Relaxed structures: P-3m1 Er2O2Se(01-11) on I4/mcm CsN3(112)

4 cells of Er2O2Se(01-11) on 2 of CsN3(112), with [10-1-1] along [1-10]; the film is strained by +1.6% and −2.2% in the plane and +0.2% along its normal. The learned potential PET-MAD placed the film on the substrate, for up to three pairs of terminations. DFT then relaxed up to 6 Å on each side of the interface, with the rest of the substrate held and the rest of the film rigid, and the same atoms of each slab alone.

The interface (24 Cs, 56 Er, 72 N, 56 O and 28 Se atoms), relaxed in r2SCAN+rVV10:
236
Lattice="0 9.1874 0 -12.167 0 0 0 0 50.4" pbc="T T F"
N -10.405 2.308 6.511
N -4.322 2.308 6.511
Cs -8.447 4.632 6.575
Cs -2.363 4.632 6.575
N -11.486 6.895 6.649
N -5.403 6.895 6.649
N -11.488 8.072 6.628
N -5.404 8.072 6.628
Cs -8.451 9.162 6.568
Cs -2.368 9.162 6.568
N -11.48 5.718 6.665
N -5.397 5.718 6.665
N -11.503 2.306 6.91
N -5.42 2.306 6.91
N -6.522 2.303 7.331
N -0.439 2.303 7.331
N -7.967 6.898 8.795
N -1.883 6.898 8.795
Cs -11.861 0.021 9.62
Cs -5.778 0.021 9.62
N -8.816 1.113 9.603
N -2.733 1.113 9.603
N -8.821 2.288 9.594
N -2.737 2.288 9.594
N -8.824 3.464 9.595
N -2.741 3.464 9.595
Cs -11.866 4.58 9.628
Cs -5.783 4.58 9.628
N -8.821 6.897 9.604
N -2.738 6.897 9.604
N -9.674 6.895 10.413
N -3.591 6.895 10.413
N -11.3 2.297 11.886
N -5.216 2.297 11.886
Cs -9.152 0 12.662
Cs -3.068 0 12.662
N -6.11 2.297 12.662
N -0.026 2.297 12.662
Cs -9.152 4.594 12.662
Cs -3.068 4.594 12.662
N -6.11 5.707 12.662
N -0.026 5.707 12.662
N -6.11 6.891 12.662
N -0.026 6.891 12.662
N -6.11 8.074 12.662
N -0.026 8.074 12.662
N -7.004 2.297 13.438
N -0.92 2.297 13.438
N -8.685 6.891 14.897
N -2.601 6.891 14.897
Cs -6.537 0 15.674
Cs -0.453 0 15.674
N -9.579 1.113 15.674
N -3.495 1.113 15.674
N -9.579 2.297 15.674
N -3.495 2.297 15.674
N -9.579 3.481 15.674
N -3.495 3.481 15.674
Cs -6.537 4.594 15.674
Cs -0.453 4.594 15.674
N -9.579 6.891 15.674
N -3.495 6.891 15.674
N -10.473 6.891 16.45
N -4.389 6.891 16.45
N -12.083 2.276 17.883
N -6 2.326 17.91
Cs -3.887 0.069 18.744
N -6.86 2.333 18.718
N -0.778 2.258 18.688
Cs -9.943 4.515 18.719
Cs -3.825 4.675 18.677
N -0.756 5.735 18.729
N -6.908 6.86 18.733
N -6.887 8.038 18.695
Cs -9.937 9.139 18.694
N -6.93 5.682 18.772
N -0.807 6.913 18.753
N -0.86 8.09 18.775
N -1.639 2.244 19.49
N -7.719 2.338 19.523
N -9.668 6.71 21.048
N -3.628 7.057 21.089
N -4.181 3.514 21.444
N -10.35 1.113 21.492
Cs -1.33 4.63 21.75
Cs -7.463 9.078 21.749
N -10.564 6.726 21.809
Cs -7.269 4.601 21.909
Cs -1.218 9.166 21.9
N -4.782 2.703 22.028
N -4.394 7.106 21.982
N -10.776 1.929 22.21
N -5.434 1.913 22.611
N -11.473 6.738 22.554
N -11.242 2.744 22.924
N -5.169 7.165 22.863
O -9.318 6.739 24.549
O -3.246 2.147 24.566
O -0.41 4.535 24.637
O -6.486 9.075 24.617
Se -8.4 2.421 24.922
Se -2.321 7.033 24.892
Se -11.445 0.088 25.085
Er -5.42 1.743 25.074
Se -5.367 4.647 25.081
Er -11.493 6.38 25.063
Er -2.43 4.051 25.257
Er -8.505 8.636 25.261
Er -11.302 2.966 25.378
Er -5.21 7.522 25.363
Er -2.152 0.631 25.598
Er -8.234 5.218 25.596
O -4.244 0.199 26.183
O -10.323 4.82 26.182
O -1.177 2.52 26.26
O -7.258 7.098 26.263
O -5.803 2.155 27.32
O -11.887 6.763 27.309
O -2.755 4.471 27.371
O -8.836 9.059 27.373
Er -7.895 1.77 28.053
Er -4.873 4.05 28.053
Er -1.811 6.368 28.052
Er -10.955 8.653 28.053
Se -10.772 2.32 28.19
Se -4.687 6.905 28.185
Se -1.67 0.021 28.258
Er -4.583 0.595 28.328
Se -7.754 4.61 28.258
Er -10.667 5.199 28.326
Er -1.503 2.902 28.377
Er -7.585 7.49 28.379
O -3.628 2.498 29.047
O -9.713 7.094 29.048
O -6.665 0.214 29.06
O -0.581 4.816 29.056
O -8.207 2.093 30.284
O -5.166 4.39 30.284
O -2.124 6.687 30.284
O -11.249 8.983 30.284
Er -10.323 1.694 31.02
Er -7.281 3.991 31.02
Er -4.239 6.288 31.02
Er -1.197 8.585 31.02
Se -1.026 2.267 31.137
Se -10.151 4.564 31.137
Se -7.109 6.861 31.137
Se -4.067 9.158 31.137
Er -6.94 0.542 31.253
Er -3.898 2.839 31.253
Er -0.857 5.136 31.253
Er -9.982 7.433 31.253
O -9.053 0.144 31.99
O -6.011 2.441 31.99
O -2.969 4.737 31.99
O -12.095 7.034 31.99
O -10.6 2.042 33.224
O -7.559 4.339 33.224
O -4.517 6.636 33.224
O -1.475 8.932 33.224
Er -0.548 1.643 33.96
Er -9.674 3.94 33.96
Er -6.632 6.237 33.96
Er -3.59 8.534 33.96
Se -3.419 2.216 34.077
Se -0.377 4.513 34.077
Se -9.502 6.81 34.077
Se -6.46 9.107 34.077
Er -9.333 0.492 34.193
Er -6.291 2.788 34.193
Er -3.25 5.085 34.193
Er -0.208 7.382 34.193
O -11.446 0.093 34.93
O -8.404 2.39 34.93
O -5.362 4.686 34.93
O -2.32 6.983 34.93
O -0.826 1.991 36.164
O -9.951 4.288 36.164
O -6.91 6.585 36.164
O -3.868 8.882 36.164
Er -2.941 1.592 36.901
Er -12.067 3.889 36.901
Er -9.025 6.186 36.901
Er -5.983 8.483 36.901
Se -5.811 2.166 37.017
Se -2.77 4.462 37.017
Se -11.895 6.759 37.017
Se -8.853 9.056 37.017
Er -11.726 0.441 37.133
Er -8.684 2.737 37.133
Er -5.643 5.034 37.133
Er -2.601 7.331 37.133
O -1.671 0.042 37.87
O -10.797 2.339 37.87
O -7.755 4.636 37.87
O -4.713 6.932 37.87
O -3.214 1.92 39.144
O -0.173 4.217 39.144
O -9.298 6.514 39.144
O -6.256 8.811 39.144
Er -5.33 1.543 39.855
Er -2.288 3.84 39.855
Er -11.413 6.137 39.855
Er -8.371 8.434 39.855
Se -8.227 2.119 39.978
Se -5.185 4.416 39.978
Se -2.143 6.713 39.978
Se -11.269 9.01 39.978
Er -1.976 0.366 40.174
Er -11.101 2.663 40.174
Er -8.059 4.96 40.174
Er -5.018 7.257 40.174
O -1.048 2.272 40.928
O -10.173 4.569 40.928
O -7.132 6.866 40.928
O -4.09 9.163 40.928
O -5.668 1.934 42.014
O -2.627 4.231 42.014
O -11.752 6.527 42.014
O -8.71 8.824 42.014
Er -7.758 1.53 42.754
Er -4.717 3.827 42.754
Er -1.675 6.124 42.754
Er -10.8 8.421 42.754
Er -4.458 0.39 43.131
Er -1.416 2.687 43.131
Er -10.541 4.984 43.131
Er -7.499 7.281 43.131
Se -10.614 2.051 43.282
Se -7.572 4.348 43.282
Se -4.531 6.645 43.282
Se -1.489 8.942 43.282
O -6.577 0.012 43.734
O -3.536 2.308 43.734
O -0.494 4.605 43.734
O -9.619 6.902 43.734

The strained slab of P-3m1 Er2O2Se(01-11) alone (56 Er, 56 O and 28 Se atoms), relaxed in r2SCAN+rVV10:
140
Lattice="0 9.1874 0 -12.167 0 0 0 0 33.6" pbc="T T F"
O -3.331 2.15 7.314
O -0.289 4.447 7.314
O -9.415 6.743 7.314
O -6.373 9.04 7.314
Se -11.452 0.097 7.731
Se -8.41 2.393 7.731
Se -5.369 4.69 7.731
Se -2.327 6.987 7.731
Er -5.429 1.745 7.881
Er -2.387 4.042 7.881
Er -11.512 6.339 7.881
Er -8.47 8.636 7.881
Er -2.148 0.625 8.242
Er -11.273 2.922 8.242
Er -8.231 5.219 8.242
Er -5.189 7.516 8.242
O -4.228 0.21 8.96
O -1.186 2.506 8.96
O -10.311 4.803 8.96
O -7.269 7.1 8.96
O -5.796 2.163 10.043
O -2.755 4.46 10.043
O -11.88 6.757 10.043
O -8.838 9.054 10.043
Er -7.908 1.769 10.756
Er -4.866 4.066 10.756
Er -1.824 6.363 10.756
Er -10.95 8.659 10.756
Se -1.663 0.022 10.955
Se -10.788 2.319 10.955
Se -7.746 4.616 10.955
Se -4.704 6.913 10.955
Er -4.569 0.608 11.079
Er -1.528 2.904 11.079
Er -10.653 5.201 11.079
Er -7.611 7.498 11.079
O -6.675 0.219 11.773
O -3.633 2.516 11.773
O -0.592 4.813 11.773
O -9.717 7.11 11.773
O -8.215 2.099 13.009
O -5.173 4.396 13.009
O -2.131 6.692 13.009
O -11.257 8.989 13.009
Er -10.33 1.7 13.745
Er -7.288 3.997 13.745
Er -4.247 6.294 13.745
Er -1.205 8.591 13.745
Se -1.033 2.273 13.862
Se -10.158 4.57 13.862
Se -7.117 6.867 13.862
Se -4.075 9.164 13.862
Er -6.948 0.548 13.977
Er -3.906 2.845 13.977
Er -0.864 5.142 13.977
Er -9.989 7.439 13.977
O -9.06 0.15 14.715
O -6.018 2.446 14.715
O -2.977 4.743 14.715
O -12.102 7.04 14.715
O -10.608 2.048 15.949
O -7.566 4.345 15.949
O -4.524 6.641 15.949
O -1.482 8.938 15.949
Er -0.556 1.649 16.685
Er -9.681 3.946 16.685
Er -6.639 6.243 16.685
Er -3.598 8.54 16.685
Se -3.426 2.222 16.802
Se -0.384 4.519 16.802
Se -9.509 6.816 16.802
Se -6.468 9.113 16.802
Er -9.341 0.497 16.917
Er -6.299 2.794 16.917
Er -3.257 5.091 16.917
Er -0.215 7.388 16.917
O -11.453 0.099 17.655
O -8.411 2.395 17.655
O -5.37 4.692 17.655
O -2.328 6.989 17.655
O -0.834 1.997 18.889
O -9.959 4.294 18.889
O -6.917 6.59 18.889
O -3.875 8.887 18.889
Er -2.949 1.598 19.625
Er -12.074 3.895 19.625
Er -9.032 6.192 19.625
Er -5.99 8.489 19.625
Se -5.819 2.171 19.742
Se -2.777 4.468 19.742
Se -11.902 6.765 19.742
Se -8.861 9.062 19.742
Er -11.733 0.447 19.858
Er -8.692 2.743 19.858
Er -5.65 5.04 19.858
Er -2.608 7.337 19.858
O -1.679 0.048 20.595
O -10.804 2.344 20.595
O -7.762 4.641 20.595
O -4.721 6.938 20.595
O -3.222 1.926 21.868
O -0.18 4.223 21.868
O -9.305 6.52 21.868
O -6.264 8.817 21.868
Er -5.337 1.549 22.58
Er -2.295 3.846 22.58
Er -11.421 6.143 22.58
Er -8.379 8.439 22.58
Se -8.234 2.125 22.702
Se -5.192 4.422 22.702
Se -2.151 6.719 22.702
Se -11.276 9.016 22.702
Er -1.983 0.372 22.899
Er -11.108 2.669 22.899
Er -8.067 4.966 22.899
Er -5.025 7.263 22.899
O -1.056 2.278 23.653
O -10.181 4.575 23.653
O -7.139 6.872 23.653
O -4.097 9.169 23.653
O -5.676 1.94 24.739
O -2.634 4.237 24.739
O -11.759 6.533 24.739
O -8.718 8.83 24.739
Er -7.766 1.536 25.479
Er -4.724 3.833 25.479
Er -1.682 6.13 25.479
Er -10.808 8.427 25.479
Er -4.465 0.396 25.855
Er -1.423 2.693 25.855
Er -10.549 4.99 25.855
Er -7.507 7.287 25.855
Se -10.621 2.057 26.007
Se -7.58 4.354 26.007
Se -4.538 6.651 26.007
Se -1.496 8.948 26.007
O -6.585 0.018 26.459
O -3.543 2.314 26.459
O -0.501 4.611 26.459
O -9.627 6.908 26.459
